Relaxed structures from a DFT study of Ga on Rh's site at the 1/2⟨110⟩ edge dislocation in Rh (Fm-3m)

They can include metastable forms and reference structures, such as a clean host or a free molecule. Learned potentials proposed many of the starting structures, and made any amorphous part.

The defect in the dipole's cell (GaRh743), relaxed in PBEsol with the first 500 atoms held:
744
Lattice="41.6992 0 0 0.0692 26.1953 2.3156 0 0 9.2623" pbc="T T T"
Rh 36.153 1.019 0.745
Rh 38.925 1.153 0.724
Rh 0.006 1.285 0.7
Rh 11.214 1.309 0.691
Rh 2.791 1.379 0.671
Rh 5.601 1.407 0.656
Rh 8.422 1.389 0.664
Rh 22.491 7.32 0.716
Rh 25.157 7.276 0.715
Rh 27.825 7.275 0.715
Rh 30.493 7.317 0.715
Rh 19.832 7.403 0.717
Rh 33.156 7.396 0.716
Rh 17.188 7.516 0.725
Rh 35.806 7.503 0.72
Rh 38.43 7.634 0.739
Rh 33.389 0.894 0.767
Rh 14.578 7.658 0.751
Rh 12.017 7.824 0.811
Rh 41.007 7.792 0.788
Rh 1.848 7.905 0.868
Rh 4.384 7.889 0.949
Rh 9.481 7.899 0.9
Rh 6.939 7.875 0.963
Rh 7.033 3.547 1.344
Rh 12.718 3.399 1.441
Rh 1.308 3.503 1.411
Rh 9.903 3.521 1.391
Rh 4.162 3.551 1.354
Rh 29.216 2.93 1.529
Rh 31.953 3.004 1.519
Rh 34.696 3.109 1.502
Rh 37.447 3.234 1.481
Rh 15.493 3.253 1.474
Rh 40.213 3.371 1.452
Rh 21.224 9.548 1.485
Rh 23.859 9.484 1.477
Rh 26.498 9.463 1.474
Rh 29.138 9.481 1.477
Rh 31.776 9.541 1.483
Rh 18.597 9.649 1.496
Rh 34.407 9.638 1.492
Rh 15.987 9.783 1.515
Rh 37.022 9.764 1.509
Rh 13.395 9.936 1.548
Rh 39.62 9.91 1.537
Rh 34.248 16.243 1.51
Rh 36.844 16.389 1.54
Rh 0.509 10.043 1.577
Rh 3.093 10.103 1.615
Rh 5.663 10.103 1.632
Rh 8.229 10.099 1.623
Rh 10.809 10.058 1.59
Rh 39.457 16.518 1.558
Rh 0.388 16.619 1.567
Rh 10.941 16.633 1.568
Rh 3.026 16.684 1.574
Rh 5.665 16.708 1.577
Rh 8.304 16.691 1.575
Rh 5.607 5.671 1.94
Rh 2.731 5.662 2.002
Rh 8.459 5.662 1.965
Rh 11.401 5.601 2.108
Rh 16.992 5.339 2.244
Rh 35.967 5.327 2.25
Rh 14.24 5.472 2.208
Rh 38.702 5.452 2.223
Rh 41.498 5.583 2.156
Rh 30.432 11.698 2.241
Rh 7.062 25.436 2.25
Rh 22.426 5.138 2.272
Rh 25.132 5.09 2.277
Rh 27.836 5.09 2.277
Rh 30.541 5.136 2.273
Rh 19.714 5.225 2.262
Rh 33.25 5.219 2.264
Rh 33.052 11.78 2.257
Rh 35.662 11.901 2.276
Rh 38.263 12.043 2.299
Rh 14.754 12.065 2.305
Rh 12.157 12.201 2.336
Rh 40.862 12.181 2.328
Rh 32.866 18.359 2.256
Rh 35.438 18.519 2.309
Rh 38.056 18.652 2.33
Rh 1.667 18.846 2.336
Rh 40.704 18.763 2.335
Rh 4.334 18.893 2.336
Rh 7.002 18.897 2.336
Rh 9.669 18.858 2.336
Rh 34.92 25 2.33
Rh 37.693 25.135 2.309
Rh 40.458 25.262 2.287
Rh 1.52 25.368 2.266
Rh 4.286 25.429 2.251
Rh 9.834 25.385 2.261
Rh 1.765 12.274 2.36
Rh 4.365 12.309 2.383
Rh 6.959 12.308 2.386
Rh 9.555 12.281 2.368
Rh 32.139 24.871 2.355
Rh 37.538 1.086 3.05
Rh 12.607 1.247 3.021
Rh 40.314 1.221 3.028
Rh 1.398 1.339 3
Rh 4.191 1.401 2.976
Rh 7.014 1.404 2.972
Rh 9.82 1.358 2.991
Rh 23.824 7.293 3.031
Rh 26.491 7.27 3.03
Rh 29.16 7.291 3.031
Rh 21.16 7.357 3.032
Rh 31.826 7.352 3.031
Rh 34.484 7.447 3.033
Rh 18.507 7.456 3.035
Rh 15.878 7.583 3.05
Rh 37.122 7.566 3.042
Rh 31.704 13.924 3.019
Rh 34.305 14.039 3.05
Rh 32.009 0.839 3.093
Rh 34.77 0.955 3.071
Rh 13.291 7.742 3.093
Rh 39.725 7.71 3.074
Rh 0.58 7.864 3.14
Rh 36.904 14.182 3.078
Rh 39.507 14.319 3.099
Rh 0.423 14.427 3.116
Rh 10.9 14.44 3.12
Rh 3.044 14.491 3.131
Rh 5.663 14.512 3.139
Rh 8.281 14.496 3.134
Rh 36.52 20.767 3.131
Rh 39.245 20.887 3.111
Rh 0.26 20.987 3.099
Rh 11.084 21.003 3.098
Rh 2.967 21.057 3.092
Rh 5.671 21.086 3.089
Rh 8.376 21.067 3.091
Rh 3.115 7.908 3.229
Rh 10.748 7.88 3.169
Rh 33.753 20.635 3.176
Rh 5.66 7.875 3.282
Rh 8.213 7.888 3.255
Rh 2.727 3.541 3.696
Rh 5.598 3.55 3.658
Rh 8.47 3.543 3.677
Rh 11.318 3.47 3.736
Rh 30.584 2.962 3.841
Rh 33.324 3.054 3.827
Rh 36.07 3.17 3.808
Rh 14.108 3.325 3.774
Rh 38.828 3.302 3.783
Rh 41.604 3.441 3.75
Rh 22.541 9.511 3.796
Rh 25.179 9.468 3.791
Rh 27.818 9.467 3.79
Rh 30.457 9.506 3.795
Rh 19.909 9.594 3.805
Rh 33.093 9.586 3.803
Rh 17.29 9.713 3.82
Rh 35.717 9.698 3.815
Rh 38.323 9.835 3.837
Rh 14.689 9.859 3.846
Rh 32.954 16.171 3.806
Rh 35.545 16.317 3.842
Rh 1.567 23.199 3.843
Rh 9.782 23.215 3.841
Rh 4.304 23.256 3.836
Rh 7.043 23.263 3.835
Rh 12.102 10.006 3.884
Rh 40.914 9.983 3.872
Rh 1.802 10.084 3.913
Rh 4.38 10.106 3.942
Rh 6.945 10.101 3.946
Rh 9.517 10.087 3.924
Rh 38.149 16.457 3.866
Rh 40.77 16.573 3.879
Rh 1.706 16.656 3.886
Rh 4.346 16.701 3.892
Rh 6.985 16.704 3.892
Rh 9.623 16.667 3.887
Rh 35.018 22.852 3.903
Rh 37.778 22.985 3.877
Rh 40.526 23.104 3.858
Rh 9.921 5.642 4.338
Rh 4.181 5.672 4.271
Rh 7.027 5.668 4.258
Rh 1.252 5.631 4.398
Rh 15.623 5.404 4.545
Rh 12.839 5.542 4.488
Rh 40.089 5.519 4.515
Rh 23.779 5.109 4.591
Rh 26.484 5.084 4.593
Rh 29.188 5.107 4.591
Rh 21.071 5.178 4.583
Rh 31.895 5.173 4.585
Rh 18.355 5.279 4.57
Rh 34.607 5.27 4.573
Rh 37.33 5.388 4.554
Rh 29.122 11.675 4.55
Rh 31.743 11.733 4.564
Rh 34.359 11.836 4.581
Rh 36.964 11.971 4.602
Rh 13.456 12.138 4.636
Rh 39.562 12.115 4.629
Rh 34.145 18.441 4.602
Rh 36.742 18.589 4.638
Rh 39.378 18.711 4.65
Rh 36.308 25.068 4.635
Rh 39.076 25.2 4.614
Rh 0.14 25.319 4.592
Rh 11.216 25.34 4.587
Rh 2.901 25.405 4.573
Rh 5.673 25.44 4.565
Rh 8.449 25.417 4.569
Rh 0.464 12.235 4.659
Rh 10.856 12.248 4.668
Rh 3.066 12.298 4.689
Rh 5.662 12.311 4.703
Rh 8.256 12.3 4.695
Rh 0.334 18.808 4.651
Rh 11.001 18.823 4.651
Rh 3 18.874 4.652
Rh 5.669 18.9 4.652
Rh 8.336 18.883 4.652
Rh 33.53 24.933 4.658
Rh 0.006 1.285 5.331
Rh 11.214 1.309 5.322
Rh 2.791 1.379 5.302
Rh 5.601 1.407 5.287
Rh 8.422 1.389 5.295
Rh 22.491 7.32 5.347
Rh 25.157 7.276 5.346
Rh 27.825 7.275 5.346
Rh 30.493 7.317 5.347
Rh 19.832 7.403 5.348
Rh 33.156 7.396 5.347
Rh 33.389 0.894 5.398
Rh 36.153 1.019 5.376
Rh 38.925 1.153 5.355
Rh 17.188 7.516 5.356
Rh 35.806 7.503 5.351
Rh 38.43 7.634 5.37
Rh 14.578 7.658 5.382
Rh 12.017 7.824 5.443
Rh 41.007 7.792 5.419
Rh 33.005 13.975 5.351
Rh 35.604 14.11 5.38
Rh 38.204 14.253 5.405
Rh 12.208 14.394 5.427
Rh 40.813 14.378 5.423
Rh 1.733 14.465 5.44
Rh 9.59 14.474 5.443
Rh 37.885 20.829 5.435
Rh 40.603 20.94 5.42
Rh 1.614 21.026 5.41
Rh 9.729 21.04 5.409
Rh 4.32 21.077 5.406
Rh 7.023 21.083 5.405
Rh 1.848 7.905 5.5
Rh 9.481 7.899 5.531
Rh 4.354 14.506 5.452
Rh 6.972 14.509 5.454
Rh 35.145 20.702 5.464
Rh 4.384 7.889 5.58
Rh 6.939 7.875 5.594
Rh 1.308 3.503 6.042
Rh 7.033 3.547 5.975
Rh 9.903 3.521 6.022
Rh 4.162 3.551 5.985
Rh 34.696 3.109 6.133
Rh 37.447 3.234 6.112
Rh 15.493 3.252 6.105
Rh 12.718 3.399 6.072
Rh 40.213 3.371 6.083
Rh 21.224 9.548 6.116
Rh 23.859 9.484 6.108
Rh 26.498 9.463 6.105
Rh 29.138 9.481 6.108
Rh 31.776 9.541 6.114
Rh 18.597 9.649 6.127
Rh 34.407 9.638 6.123
Rh 15.987 9.783 6.147
Rh 37.022 9.764 6.14
Rh 34.248 16.243 6.141
Rh 5.673 23.266 6.15
Rh 29.216 2.93 6.161
Rh 31.953 3.004 6.15
Rh 13.395 9.936 6.179
Rh 39.62 9.91 6.169
Rh 0.509 10.043 6.208
Rh 3.093 10.103 6.246
Rh 10.809 10.058 6.221
Rh 36.844 16.389 6.171
Rh 39.457 16.518 6.189
Rh 0.388 16.619 6.198
Rh 10.941 16.633 6.199
Rh 3.026 16.684 6.205
Rh 5.665 16.708 6.208
Rh 8.304 16.691 6.206
Rh 33.633 22.782 6.235
Rh 36.4 22.92 6.205
Rh 39.153 23.047 6.183
Rh 0.198 23.155 6.166
Rh 2.935 23.233 6.154
Rh 8.413 23.245 6.153
Rh 11.152 23.174 6.163
Rh 5.663 10.103 6.263
Rh 8.229 10.099 6.254
Rh 2.731 5.662 6.633
Rh 5.607 5.671 6.571
Rh 8.459 5.662 6.597
Rh 11.401 5.601 6.739
Rh 14.24 5.472 6.839
Rh 41.498 5.583 6.787
Rh 22.426 5.138 6.903
Rh 25.132 5.09 6.908
Rh 27.836 5.09 6.908
Rh 30.541 5.136 6.904
Rh 19.714 5.225 6.893
Rh 33.25 5.219 6.895
Rh 16.992 5.339 6.875
Rh 35.967 5.327 6.881
Rh 38.702 5.452 6.854
Rh 30.432 11.698 6.872
Rh 33.052 11.78 6.888
Rh 35.662 11.901 6.907
Rh 38.263 12.043 6.93
Rh 14.754 12.065 6.936
Rh 32.866 18.359 6.887
Rh 35.438 18.519 6.94
Rh 37.693 25.135 6.94
Rh 40.458 25.262 6.919
Rh 1.52 25.368 6.897
Rh 4.286 25.429 6.883
Rh 7.062 25.436 6.881
Rh 9.834 25.385 6.892
Rh 12.157 12.201 6.967
Rh 40.862 12.181 6.959
Rh 1.765 12.274 6.991
Rh 4.365 12.309 7.014
Rh 6.959 12.308 7.017
Rh 9.555 12.281 6.999
Rh 38.056 18.652 6.961
Rh 1.667 18.846 6.967
Rh 40.704 18.763 6.967
Rh 4.334 18.893 6.967
Rh 7.002 18.897 6.967
Rh 9.669 18.858 6.967
Rh 32.139 24.871 6.986
Rh 34.92 25 6.961
Rh 1.398 1.339 7.631
Rh 4.191 1.401 7.607
Rh 7.014 1.404 7.603
Rh 9.82 1.358 7.622
Rh 31.704 13.924 7.65
Rh 32.009 0.839 7.724
Rh 34.77 0.955 7.702
Rh 37.538 1.086 7.681
Rh 12.607 1.247 7.652
Rh 40.314 1.221 7.659
Rh 23.824 7.293 7.662
Rh 26.491 7.27 7.661
Rh 29.16 7.291 7.662
Rh 21.16 7.357 7.663
Rh 31.826 7.352 7.662
Rh 34.484 7.447 7.663
Rh 18.507 7.456 7.666
Rh 15.878 7.583 7.681
Rh 37.122 7.566 7.673
Rh 13.291 7.742 7.723
Rh 39.725 7.71 7.705
Rh 34.305 14.039 7.682
Rh 36.904 14.182 7.709
Rh 39.507 14.319 7.73
Rh 0.423 14.427 7.747
Rh 39.245 20.887 7.742
Rh 0.26 20.987 7.73
Rh 11.084 21.003 7.729
Rh 2.967 21.057 7.723
Rh 5.671 21.086 7.721
Rh 8.376 21.067 7.722
Rh 0.58 7.864 7.771
Rh 10.748 7.88 7.8
Rh 10.9 14.44 7.751
Rh 3.044 14.491 7.762
Rh 5.663 14.512 7.77
Rh 8.281 14.496 7.765
Rh 33.753 20.635 7.808
Rh 36.52 20.767 7.763
Rh 3.115 7.909 7.86
Rh 5.66 7.875 7.913
Rh 8.213 7.888 7.885
Rh 2.727 3.541 8.327
Rh 5.598 3.55 8.288
Rh 8.47 3.543 8.308
Rh 36.07 3.17 8.439
Rh 14.108 3.325 8.405
Rh 38.828 3.302 8.414
Rh 41.604 3.441 8.381
Rh 11.318 3.469 8.366
Rh 22.541 9.511 8.427
Rh 25.179 9.468 8.421
Rh 27.818 9.467 8.421
Rh 30.457 9.506 8.426
Rh 19.909 9.594 8.436
Rh 33.093 9.586 8.434
Rh 35.717 9.698 8.446
Rh 32.954 16.171 8.437
Rh 30.584 2.962 8.472
Rh 33.324 3.054 8.457
Rh 17.29 9.713 8.451
Rh 38.323 9.835 8.468
Rh 14.689 9.859 8.477
Rh 12.102 10.006 8.515
Rh 40.914 9.983 8.503
Rh 1.802 10.084 8.544
Rh 35.545 16.317 8.473
Rh 38.149 16.457 8.497
Rh 40.77 16.573 8.51
Rh 1.706 16.656 8.517
Rh 4.346 16.701 8.523
Rh 6.985 16.704 8.523
Rh 9.623 16.667 8.518
Rh 35.018 22.852 8.534
Rh 37.778 22.985 8.508
Rh 40.526 23.104 8.489
Rh 1.567 23.199 8.474
Rh 9.782 23.215 8.472
Rh 4.304 23.256 8.467
Rh 7.043 23.263 8.466
Rh 4.38 10.106 8.573
Rh 6.945 10.101 8.577
Rh 9.517 10.087 8.555
Rh 4.181 5.672 8.902
Rh 7.027 5.668 8.889
Rh 1.251 5.631 9.029
Rh 9.921 5.642 8.969
Rh 12.839 5.542 9.119
Rh 40.089 5.519 9.145
Rh 23.779 5.109 9.221
Rh 26.484 5.084 9.224
Rh 29.188 5.107 9.222
Rh 21.071 5.178 9.214
Rh 31.895 5.173 9.216
Rh 18.355 5.279 9.201
Rh 34.607 5.27 9.204
Rh 15.623 5.404 9.176
Rh 37.33 5.388 9.185
Rh 29.122 11.675 9.181
Rh 31.743 11.733 9.195
Rh 34.359 11.836 9.212
Rh 36.964 11.971 9.233
Rh 34.145 18.441 9.233
Rh 39.076 25.2 9.245
Rh 0.14 25.319 9.223
Rh 11.216 25.34 9.218
Rh 2.901 25.405 9.204
Rh 5.673 25.44 9.196
Rh 8.449 25.417 9.2
Rh 13.456 12.138 9.266
Rh 39.562 12.115 9.259
Rh 0.464 12.235 9.29
Rh 10.856 12.248 9.299
Rh 3.066 12.298 9.32
Rh 5.662 12.311 9.334
Rh 8.256 12.3 9.326
Rh 36.742 18.589 9.269
Rh 39.378 18.711 9.28
Rh 0.334 18.808 9.282
Rh 11.001 18.823 9.282
Rh 3 18.874 9.282
Rh 5.669 18.9 9.283
Rh 8.336 18.883 9.282
Rh 33.53 24.933 9.288
Rh 36.308 25.068 9.266
Rh 33.005 13.975 9.982
Rh 35.604 14.11 10.011
Rh 38.204 14.253 10.035
Rh 1.614 21.026 10.041
Rh 9.729 21.04 10.04
Rh 4.32 21.078 10.036
Rh 7.023 21.083 10.036
Rh 12.208 14.394 10.057
Rh 40.813 14.378 10.054
Rh 1.733 14.465 10.071
Rh 4.354 14.506 10.083
Rh 6.972 14.509 10.085
Rh 9.59 14.474 10.074
Rh 35.145 20.702 10.095
Rh 37.885 20.829 10.066
Rh 40.603 20.94 10.051
Rh 36.4 22.92 10.836
Rh 39.153 23.047 10.813
Rh 0.198 23.155 10.796
Rh 2.935 23.233 10.785
Rh 8.413 23.245 10.784
Rh 11.152 23.174 10.794
Rh 5.673 23.266 10.781
Rh 33.633 22.782 10.866
Rh 16.78 1.034 0.74
Rh 14 1.177 0.718
Rh 25.084 0.738 0.799
Rh 27.864 0.74 0.801
Rh 22.315 0.789 0.786
Rh 30.63 0.794 0.788
Rh 19.551 0.901 0.762
Rh 23.939 16.076 1.435
Rh 26.508 16.072 1.421
Rh 29.078 16.065 1.434
Rh 23.738 2.93 1.529
Rh 26.478 2.904 1.532
Rh 21 3.006 1.518
Rh 18.253 3.119 1.498
Rh 21.36 16.125 1.471
Rh 31.661 16.115 1.47
Rh 18.773 16.253 1.508
Rh 16.179 16.404 1.539
Rh 13.568 16.535 1.557
Rh 25.235 18.292 2.091
Rh 27.793 18.285 2.101
Rh 22.576 11.705 2.241
Rh 25.194 11.665 2.229
Rh 27.812 11.662 2.23
Rh 22.683 18.324 2.171
Rh 30.329 18.26 2.174
Rh 19.959 11.79 2.258
Rh 17.351 11.916 2.278
Rh 20.15 18.362 2.255
Rh 17.586 18.534 2.304
Rh 14.972 18.668 2.328
Rh 12.329 18.78 2.334
Rh 18.147 25.011 2.328
Rh 15.367 25.155 2.304
Rh 12.597 25.285 2.282
Rh 23.721 24.778 2.384
Rh 26.548 24.769 2.398
Rh 29.358 24.788 2.384
Rh 20.935 24.87 2.355
Rh 15.391 1.106 3.046
Rh 21.312 13.936 3.018
Rh 23.912 13.876 2.991
Rh 26.507 13.859 2.98
Rh 29.102 13.868 2.991
Rh 26.47 0.727 3.116
Rh 20.935 0.84 3.091
Rh 23.696 0.757 3.11
Rh 29.249 0.761 3.113
Rh 18.171 0.96 3.065
Rh 18.712 14.048 3.05
Rh 16.116 14.2 3.079
Rh 13.514 14.338 3.101
Rh 16.507 20.784 3.129
Rh 13.797 20.906 3.108
Rh 19.244 20.633 3.164
Rh 30.869 20.531 3.306
Ga 22.19 20.56 3.327
Rh 25.17 20.498 3.428
Rh 27.977 20.5 3.419
Rh 25.224 16.07 3.737
Rh 27.791 16.064 3.739
Rh 25.108 2.91 3.847
Rh 27.845 2.908 3.846
Rh 22.369 2.962 3.841
Rh 19.627 3.058 3.824
Rh 16.877 3.181 3.802
Rh 22.652 16.105 3.761
Rh 30.368 16.079 3.766
Rh 20.068 16.175 3.805
Rh 17.479 16.332 3.84
Rh 14.876 16.473 3.865
Rh 12.256 16.588 3.878
Rh 20.828 22.703 3.934
Rh 32.24 22.713 3.937
Rh 18.034 22.862 3.9
Rh 15.271 23.006 3.874
Rh 12.523 23.125 3.855
Rh 23.682 22.622 3.996
Rh 26.556 22.626 4.029
Rh 29.415 22.631 3.996
Rh 23.97 18.286 4.434
Rh 26.517 18.293 4.405
Rh 29.063 18.263 4.448
Rh 23.885 11.679 4.55
Rh 26.503 11.658 4.543
Rh 21.426 18.304 4.525
Rh 31.596 18.293 4.533
Rh 21.267 11.741 4.564
Rh 18.653 11.847 4.583
Rh 16.052 11.989 4.606
Rh 18.88 18.447 4.6
Rh 16.286 18.605 4.635
Rh 13.654 18.728 4.647
Rh 16.752 25.085 4.631
Rh 13.981 25.223 4.609
Rh 22.329 24.812 4.682
Rh 25.144 24.776 4.711
Rh 27.961 24.772 4.71
Rh 30.751 24.823 4.687
Rh 19.534 24.942 4.655
Rh 14 1.177 5.349
Rh 22.613 13.897 5.316
Rh 25.21 13.863 5.298
Rh 27.803 13.86 5.298
Rh 30.403 13.889 5.32
Rh 20.011 13.982 5.35
Rh 25.086 0.738 5.433
Rh 27.863 0.738 5.432
Rh 22.315 0.787 5.421
Rh 30.63 0.794 5.42
Rh 19.552 0.899 5.396
Rh 16.781 1.033 5.372
Rh 17.414 14.124 5.381
Rh 14.817 14.272 5.406
Rh 15.152 20.848 5.434
Rh 12.438 20.958 5.418
Rh 32.34 20.574 5.54
Rh 17.9 20.715 5.464
Rh 20.752 20.578 5.554
Rh 23.684 20.501 5.718
Rh 29.411 20.505 5.695
Rh 26.541 20.498 5.752
Rh 20.999 3.007 6.148
Rh 18.253 3.118 6.129
Rh 21.36 16.117 6.101
Rh 23.94 16.076 6.062
Rh 26.508 16.067 6.052
Rh 29.078 16.065 6.065
Rh 31.661 16.115 6.101
Rh 18.775 16.251 6.14
Rh 23.738 2.93 6.16
Rh 26.478 2.904 6.163
Rh 16.18 16.405 6.17
Rh 13.568 16.535 6.188
Rh 19.429 22.784 6.224
Rh 16.654 22.936 6.201
Rh 13.895 23.068 6.18
Rh 25.108 22.621 6.33
Rh 27.981 22.62 6.333
Rh 22.245 22.65 6.28
Rh 30.838 22.657 6.279
Rh 25.234 18.296 6.727
Rh 27.79 18.283 6.731
Rh 22.693 18.268 6.8
Rh 30.329 18.261 6.805
Rh 22.576 11.706 6.872
Rh 25.194 11.665 6.861
Rh 27.811 11.663 6.861
Rh 19.958 11.789 6.89
Rh 17.351 11.915 6.909
Rh 20.158 18.365 6.877
Rh 17.59 18.532 6.935
Rh 15.367 25.154 6.935
Rh 12.598 25.285 6.913
Rh 14.974 18.669 6.959
Rh 12.329 18.779 6.965
Rh 23.729 24.783 7.012
Rh 26.546 24.764 7.029
Rh 29.358 24.787 7.016
Rh 20.933 24.87 6.98
Rh 18.146 25.01 6.959
Rh 21.312 13.936 7.647
Rh 23.912 13.877 7.621
Rh 26.505 13.861 7.612
Rh 29.101 13.869 7.623
Rh 26.475 0.732 7.75
Rh 20.933 0.842 7.722
Rh 23.699 0.758 7.742
Rh 29.248 0.76 7.743
Rh 18.168 0.964 7.699
Rh 15.392 1.105 7.676
Rh 18.712 14.05 7.682
Rh 16.116 14.199 7.71
Rh 13.514 14.338 7.732
Rh 13.796 20.906 7.74
Rh 19.273 20.642 7.794
Rh 16.515 20.784 7.759
Rh 30.879 20.531 7.935
Rh 22.23 20.53 7.977
Rh 25.139 20.505 8.06
Rh 27.97 20.498 8.051
Rh 16.875 3.183 8.433
Rh 22.654 16.089 8.399
Rh 25.225 16.075 8.37
Rh 27.792 16.065 8.371
Rh 30.368 16.079 8.397
Rh 20.066 16.179 8.438
Rh 25.108 2.91 8.478
Rh 27.847 2.911 8.478
Rh 22.369 2.963 8.472
Rh 19.628 3.06 8.455
Rh 17.478 16.33 8.471
Rh 14.876 16.474 8.496
Rh 12.256 16.589 8.509
Rh 18.036 22.866 8.533
Rh 15.272 23.005 8.505
Rh 12.522 23.125 8.486
Rh 23.68 22.625 8.635
Rh 29.415 22.628 8.625
Rh 20.819 22.702 8.56
Rh 32.241 22.715 8.569
Rh 26.551 22.627 8.657
Rh 26.513 18.295 9.033
Rh 23.956 18.292 9.076
Rh 29.062 18.262 9.078
Rh 21.267 11.741 9.195
Rh 23.885 11.68 9.181
Rh 26.501 11.662 9.175
Rh 18.654 11.85 9.215
Rh 16.052 11.989 9.237
Rh 21.422 18.292 9.154
Rh 31.596 18.294 9.164
Rh 18.879 18.45 9.23
Rh 13.981 25.222 9.24
Rh 16.286 18.604 9.266
Rh 13.653 18.728 9.278
Rh 22.326 24.821 9.309
Rh 25.132 24.77 9.342
Rh 27.957 24.77 9.34
Rh 30.75 24.822 9.317
Rh 19.543 24.936 9.285
Rh 16.755 25.084 9.263
Rh 22.611 13.897 9.95
Rh 25.207 13.872 9.931
Rh 27.802 13.862 9.93
Rh 30.402 13.889 9.951
Rh 20.011 13.984 9.981
Rh 17.414 14.126 10.013
Rh 14.816 14.271 10.037
Rh 12.437 20.958 10.049
Rh 17.897 20.716 10.085
Rh 15.153 20.848 10.062
Rh 20.689 20.562 10.167
Rh 32.339 20.574 10.173
Rh 29.41 20.505 10.322
Rh 23.71 20.521 10.368
Rh 26.547 20.5 10.373
Rh 16.654 22.936 10.833
Rh 13.895 23.068 10.81
Rh 22.23 22.652 10.895
Rh 30.836 22.657 10.91
Rh 19.435 22.785 10.868
Rh 25.123 22.629 10.975
Rh 27.982 22.621 10.966
